Relaxed structures from a DFT study of Mg on Ni's site at the 1/2⟨110⟩ edge dislocation in Ni (Fm-3m)

They can include metastable forms and reference structures, such as a clean host or a free molecule. Learned potentials proposed many of the starting structures, and made any amorphous part.

The defect in the perfect supercell (MgNi287, net moment 182.9 μB), relaxed in RPBE with the first 48 atoms held:
288
Lattice="20.1097 0 0 10.0548 18.4719 0 0 0 8.7077" pbc="T T T"
Ni 5.027 6.157 0
Ni 7.541 6.157 0
Ni 10.055 6.157 0
Ni 12.569 6.157 0
Ni 8.798 2.052 0.726
Ni 16.339 8.21 0.726
Ni 18.853 8.21 0.726
Ni 21.367 8.21 0.726
Ni 18.853 14.367 0.726
Ni 7.541 4.105 1.451
Ni 10.055 4.105 1.451
Ni 17.596 10.262 1.451
Ni 20.11 10.262 1.451
Ni 8.798 0 2.177
Ni 6.284 6.157 2.177
Ni 8.798 6.157 2.177
Ni 11.312 6.157 2.177
Ni 18.853 12.315 2.177
Ni 15.082 8.21 2.903
Ni 17.596 8.21 2.903
Ni 20.11 8.21 2.903
Ni 22.623 8.21 2.903
Ni 8.798 4.105 3.628
Ni 18.853 10.262 3.628
Ni 5.027 6.157 4.354
Ni 7.541 6.157 4.354
Ni 10.055 6.157 4.354
Ni 12.569 6.157 4.354
Ni 8.798 2.052 5.08
Ni 16.339 8.21 5.08
Ni 18.853 8.21 5.08
Ni 21.367 8.21 5.08
Ni 18.853 14.367 5.08
Ni 7.541 4.105 5.805
Ni 10.055 4.105 5.805
Ni 17.596 10.262 5.805
Ni 20.11 10.262 5.805
Ni 8.798 0 6.531
Ni 6.284 6.157 6.531
Ni 8.798 6.157 6.531
Ni 11.312 6.157 6.531
Ni 18.853 12.315 6.531
Ni 15.082 8.21 7.257
Ni 17.596 8.21 7.257
Ni 20.11 8.21 7.257
Ni 22.623 8.21 7.257
Ni 8.798 4.105 7.982
Ni 18.853 10.262 7.982
Ni 0.028 0.047 0.013
Ni 2.525 0.005 0.001
Ni 5.034 0.003 0.002
Ni 7.543 0.001 0.001
Ni 10.053 0.001 0.001
Ni 12.562 0.003 0.002
Ni 15.071 0.006 0.001
Ni 17.567 0.047 0.013
Ni 15.081 6.16 0
Ni 22.625 6.16 0
Ni 7.539 12.303 0.004
Ni 10.056 12.303 0.004
Ni 12.568 12.315 0.001
Ni 15.083 12.314 0
Ni 17.596 12.314 0
Ni 20.109 12.314 0
Ni 22.623 12.314 0
Ni 25.137 12.315 0.001
Ni 1.27 2.075 0.73
Ni 3.776 2.056 0.727
Ni 6.286 2.054 0.727
Ni 11.31 2.054 0.727
Ni 13.819 2.056 0.727
Ni 16.325 2.075 0.73
Ni 18.853 2.066 0.723
Ni 6.284 8.208 0.727
Ni 8.798 8.207 0.727
Ni 11.312 8.208 0.727
Ni 13.825 8.21 0.726
Ni 23.88 8.21 0.726
Ni 11.302 14.375 0.721
Ni 13.827 14.367 0.724
Ni 16.341 14.366 0.725
Ni 21.365 14.367 0.725
Ni 23.878 14.367 0.724
Ni 26.403 14.375 0.722
Ni 8.797 14.322 0.76
Ni 17.595 4.113 1.449
Ni 20.11 4.113 1.449
Ni 2.517 4.11 1.452
Ni 5.029 4.107 1.452
Ni 12.567 4.107 1.452
Ni 15.079 4.111 1.452
Ni 7.54 10.256 1.454
Ni 10.056 10.256 1.455
Ni 12.569 10.262 1.452
Ni 15.083 10.262 1.451
Ni 22.623 10.262 1.451
Ni 25.137 10.262 1.452
Ni 10.083 16.421 1.494
Ni 12.582 16.422 1.452
Ni 15.091 16.42 1.453
Ni 17.599 16.419 1.452
Ni 20.107 16.42 1.452
Ni 22.614 16.42 1.453
Ni 25.123 16.422 1.452
Ni 27.622 16.42 1.493
Ni 1.267 0.007 2.177
Ni 3.776 0.002 2.179
Ni 6.287 0.001 2.179
Ni 11.309 0.001 2.179
Ni 13.82 0.002 2.179
Ni 16.328 0.007 2.177
Ni 3.771 6.159 2.178
Ni 13.825 6.159 2.178
Ni 16.338 6.16 2.177
Ni 18.853 6.16 2.176
Ni 21.367 6.16 2.177
Ni 8.798 12.295 2.194
Ni 11.311 12.315 2.178
Ni 13.827 12.314 2.176
Ni 16.34 12.314 2.176
Ni 21.366 12.314 2.176
Ni 23.879 12.314 2.176
Ni 26.395 12.315 2.178
Ni 28.907 18.465 2.159
Ni 2.518 2.056 2.906
Ni 5.03 2.054 2.904
Ni 7.542 2.053 2.903
Ni 10.054 2.053 2.904
Ni 12.566 2.054 2.904
Ni 15.077 2.056 2.906
Ni 17.595 2.055 2.894
Ni 20.11 2.055 2.894
Ni 5.028 8.21 2.904
Ni 7.541 8.207 2.905
Ni 10.055 8.207 2.905
Ni 12.568 8.21 2.904
Ni 10.056 14.364 2.915
Ni 12.572 14.365 2.899
Ni 15.085 14.366 2.901
Ni 17.597 14.367 2.902
Ni 20.109 14.367 2.902
Ni 22.62 14.366 2.901
Ni 25.133 14.365 2.899
Ni 27.649 14.364 2.915
Ni 3.772 4.106 3.629
Ni 6.285 4.105 3.629
Ni 11.311 4.105 3.629
Ni 13.824 4.106 3.629
Ni 16.339 4.106 3.627
Ni 18.853 4.11 3.623
Ni 21.367 4.106 3.627
Ni 6.284 10.261 3.63
Ni 8.798 10.257 3.634
Ni 11.312 10.261 3.63
Ni 13.827 10.261 3.627
Ni 16.34 10.262 3.628
Ni 21.366 10.262 3.628
Ni 23.878 10.261 3.627
Ni 11.339 16.419 3.628
Ni 13.837 16.419 3.628
Ni 16.343 16.419 3.628
Ni 18.853 16.419 3.628
Ni 21.362 16.419 3.628
Ni 23.868 16.419 3.628
Ni 26.366 16.42 3.628
Ni 28.907 16.42 3.628
Ni 0.001 0.004 4.341
Ni 17.594 0.004 4.341
Ni 2.518 0.002 4.358
Ni 5.03 0.001 4.356
Ni 7.542 0 4.355
Ni 10.054 0.001 4.355
Ni 12.566 0.001 4.356
Ni 15.078 0.002 4.358
Ni 15.083 6.157 4.353
Ni 17.596 6.16 4.352
Ni 20.11 6.16 4.352
Ni 22.623 6.157 4.353
Ni 7.54 12.312 4.362
Ni 10.056 12.312 4.362
Ni 12.573 12.311 4.351
Ni 15.085 12.313 4.353
Ni 17.597 12.314 4.353
Ni 20.109 12.314 4.353
Ni 22.621 12.313 4.353
Ni 25.132 12.311 4.351
Ni 1.256 2.052 5.078
Ni 3.772 2.053 5.081
Ni 6.285 2.053 5.081
Ni 11.311 2.053 5.081
Ni 13.824 2.053 5.081
Ni 16.34 2.052 5.079
Ni 18.853 2.073 5.062
Ni 6.283 8.207 5.08
Ni 8.798 8.207 5.081
Ni 11.313 8.207 5.08
Ni 13.826 8.208 5.08
Ni 23.879 8.208 5.079
Ni 8.798 14.374 5.098
Ni 11.322 14.36 5.08
Ni 13.831 14.365 5.078
Ni 16.342 14.366 5.078
Ni 21.363 14.366 5.078
Ni 23.875 14.365 5.078
Ni 26.383 14.36 5.08
Ni 2.514 4.105 5.804
Ni 5.028 4.105 5.806
Ni 12.568 4.105 5.806
Ni 15.082 4.105 5.804
Ni 17.595 4.112 5.802
Ni 20.111 4.111 5.802
Ni 7.54 10.254 5.808
Ni 10.056 10.254 5.808
Ni 12.572 10.257 5.804
Ni 15.084 10.26 5.805
Ni 22.622 10.26 5.805
Ni 25.134 10.257 5.804
Ni 10.084 16.419 5.763
Ni 12.582 16.417 5.804
Ni 15.091 16.419 5.804
Ni 17.599 16.419 5.805
Ni 20.107 16.419 5.805
Ni 22.614 16.419 5.804
Ni 25.123 16.417 5.804
Ni 27.621 16.419 5.763
Ni 3.772 0 6.533
Ni 6.286 0.001 6.532
Ni 11.31 0.001 6.532
Ni 13.823 0 6.533
Ni 18.852 0.046 6.496
Ni 3.77 6.157 6.53
Ni 13.826 6.157 6.53
Ni 16.338 6.159 6.53
Ni 18.853 6.16 6.529
Ni 21.367 6.159 6.53
Ni 8.798 12.302 6.534
Ni 11.325 12.293 6.527
Ni 13.831 12.311 6.529
Ni 16.341 12.313 6.53
Ni 21.365 12.313 6.53
Ni 23.875 12.311 6.529
Ni 26.38 12.293 6.527
Ni 11.302 18.464 6.535
Ni 26.403 18.464 6.535
Ni 10.083 14.321 7.244
Ni 27.622 14.321 7.244
Ni 2.513 2.052 7.256
Ni 5.028 2.053 7.257
Ni 7.542 2.053 7.257
Ni 10.054 2.053 7.257
Ni 12.568 2.053 7.257
Ni 15.082 2.053 7.256
Ni 17.594 2.065 7.253
Ni 20.111 2.065 7.253
Ni 5.026 8.207 7.257
Ni 7.541 8.206 7.258
Ni 10.055 8.206 7.258
Ni 12.57 8.207 7.257
Ni 12.579 14.362 7.255
Ni 15.089 14.364 7.254
Ni 17.598 14.366 7.256
Ni 20.108 14.366 7.256
Ni 22.617 14.364 7.254
Ni 25.126 14.362 7.255
Ni 3.771 4.105 7.982
Ni 6.285 4.105 7.982
Ni 11.311 4.105 7.982
Ni 13.825 4.105 7.982
Ni 16.337 4.112 7.98
Ni 18.853 4.112 7.979
Ni 21.368 4.112 7.98
Ni 6.282 10.255 7.984
Ni 8.798 10.256 7.985
Ni 11.313 10.255 7.984
Ni 13.826 10.262 7.982
Ni 16.339 10.262 7.982
Ni 21.366 10.262 7.982
Ni 23.88 10.262 7.982
Ni 11.368 16.419 7.982
Ni 13.852 16.419 7.982
Ni 16.346 16.419 7.982
Ni 18.853 16.419 7.982
Ni 21.36 16.419 7.982
Ni 23.853 16.419 7.982
Ni 26.336 16.42 7.982
Mg 28.907 16.42 7.982
Ni 17.596 6.161 8.707
Ni 20.11 6.161 8.707
